Relaxed structures: P-6m2 MoP(10-11) on I41md NbP(001)

4 cells of MoP(10-11) on 5 of NbP(001), with [1-210] along [010]; the film is strained by +3.2% and −1.6% in the plane and −0.2% along its normal. The learned potential PET-MAD placed the film on the substrate, for up to three pairs of terminations. DFT then relaxed up to 6 Å on each side of the interface, with the rest of the substrate held and the rest of the film rigid, and the same atoms of each slab alone.

The interface (24 Mo, 25 Nb and 49 P atoms), relaxed in r2SCAN+rVV10:
98
Lattice="3.3343 0 0 0 16.6715 0 0 0 38.4" pbc="T T F"
P 1.668 1.659 6.609
P 1.668 4.993 6.609
P 1.668 8.327 6.609
P 1.668 11.662 6.609
P 1.668 14.996 6.609
Nb 0.003 3.326 7.492
Nb 0.003 6.66 7.492
Nb 0.003 9.994 7.492
Nb 0.003 13.329 7.492
Nb 0.003 16.663 7.492
P 0.002 1.66 9.428
P 0.002 4.994 9.428
P 0.002 8.328 9.428
P 0.002 11.663 9.428
P 0.002 14.997 9.428
Nb 1.668 3.328 10.394
Nb 1.668 6.662 10.394
Nb 1.668 9.997 10.394
Nb 1.668 13.331 10.394
Nb 1.668 16.665 10.394
P 0 0 12.284
P 0 3.334 12.284
P 0 6.669 12.284
P 0 10.003 12.284
P 0 13.337 12.284
Nb 1.667 1.667 13.227
Nb 1.667 5.001 13.227
Nb 1.667 8.336 13.227
Nb 1.667 11.67 13.227
Nb 1.667 15.004 13.227
P 1.667 6.619 15.145
P 1.666 9.976 15.095
P 1.667 13.347 15.088
P 1.668 0.018 15.154
P 1.668 3.333 15.21
Nb 3.333 8.306 16.045
Nb 3.333 11.662 15.971
Nb 0 14.988 16.047
Nb 0.001 1.638 16.206
Nb 3.334 5.014 16.192
P 1.666 11.656 17.839
P 1.665 8.371 17.919
P 1.668 14.834 17.946
P 1.671 1.551 18.174
P 1.667 5.068 18.185
Nb 3.332 10.055 18.754
Nb 3.333 13.2 18.819
Nb 0.002 3.348 18.999
Nb 3.332 6.838 19.05
Nb 0.003 16.398 18.994
Mo 1.658 5.281 21.007
Mo 1.656 13.823 21.049
P 1.657 7.687 21.139
Mo 3.325 9.446 21.121
P 3.324 11.951 21.051
Mo 3.312 1.294 21.206
P 1.648 16.236 21.216
P 3.324 3.622 21.451
Mo 1.655 11.274 23.007
Mo 3.323 7.095 23.087
Mo 3.319 15.488 23.101
Mo 1.653 2.966 23.173
P 1.653 13.69 23.424
P 1.655 5.378 23.452
P 3.322 9.51 23.485
P 3.321 1.181 23.556
Mo 3.321 13.063 25.15
Mo 1.654 0.569 25.212
Mo 3.321 4.744 25.19
Mo 1.655 8.912 25.182
P 3.321 7.134 25.529
P 1.654 11.306 25.499
P 3.321 15.448 25.538
P 1.654 2.985 25.582
Mo 3.321 2.387 27.265
Mo 1.654 6.555 27.265
Mo 3.321 10.723 27.265
Mo 1.654 14.89 27.265
P 1.654 0.616 27.631
P 3.321 4.784 27.631
P 1.654 8.952 27.631
P 3.321 13.119 27.631
Mo 3.322 0.017 29.344
Mo 1.655 4.185 29.344
Mo 3.322 8.353 29.344
Mo 1.655 12.521 29.344
P 3.322 2.398 29.723
P 1.655 6.566 29.723
P 3.322 10.734 29.723
P 1.655 14.902 29.723
Mo 1.655 1.781 31.333
Mo 3.322 5.949 31.333
Mo 1.655 10.117 31.333
Mo 3.322 14.285 31.333
P 3.321 0.027 31.844
P 1.653 4.195 31.844
P 3.321 8.363 31.844
P 1.653 12.531 31.844

The strained slab of P-6m2 MoP(10-11) alone (24 Mo and 24 P atoms), relaxed in r2SCAN+rVV10:
48
Lattice="3.3343 0 0 0 16.6715 0 0 0 24" pbc="T T F"
Mo 3.325 0.976 6.639
Mo 1.657 5.144 6.639
Mo 3.325 9.312 6.639
Mo 1.657 13.479 6.639
P 3.325 3.416 6.714
P 1.657 7.584 6.714
P 3.325 11.752 6.714
P 1.657 15.919 6.714
Mo 1.657 2.731 8.592
Mo 3.325 6.899 8.592
Mo 1.658 11.066 8.592
Mo 3.325 15.234 8.592
P 3.325 0.971 8.959
P 1.658 5.139 8.959
P 3.325 9.307 8.959
P 1.658 13.475 8.959
Mo 1.658 0.362 10.677
Mo 3.325 4.53 10.677
Mo 1.658 8.697 10.677
Mo 3.325 12.865 10.677
P 1.657 2.762 11.022
P 3.325 6.93 11.022
P 1.657 11.097 11.022
P 3.325 15.265 11.022
Mo 3.325 2.171 12.754
Mo 1.658 6.339 12.754
Mo 3.325 10.507 12.754
Mo 1.658 14.675 12.754
P 1.658 0.4 13.121
P 3.325 4.568 13.121
P 1.658 8.736 13.121
P 3.325 12.904 13.121
Mo 1.659 3.969 14.833
Mo 3.326 8.137 14.833
Mo 1.659 12.305 14.833
Mo 3.326 16.473 14.833
P 3.325 2.183 15.212
P 1.658 6.351 15.212
P 3.325 10.518 15.212
P 1.658 14.686 15.212
Mo 1.658 1.566 16.823
Mo 3.325 5.734 16.823
Mo 1.658 9.902 16.823
Mo 3.325 14.069 16.823
P 1.657 3.979 17.333
P 3.324 8.147 17.333
P 1.657 12.315 17.333
P 3.324 16.483 17.333
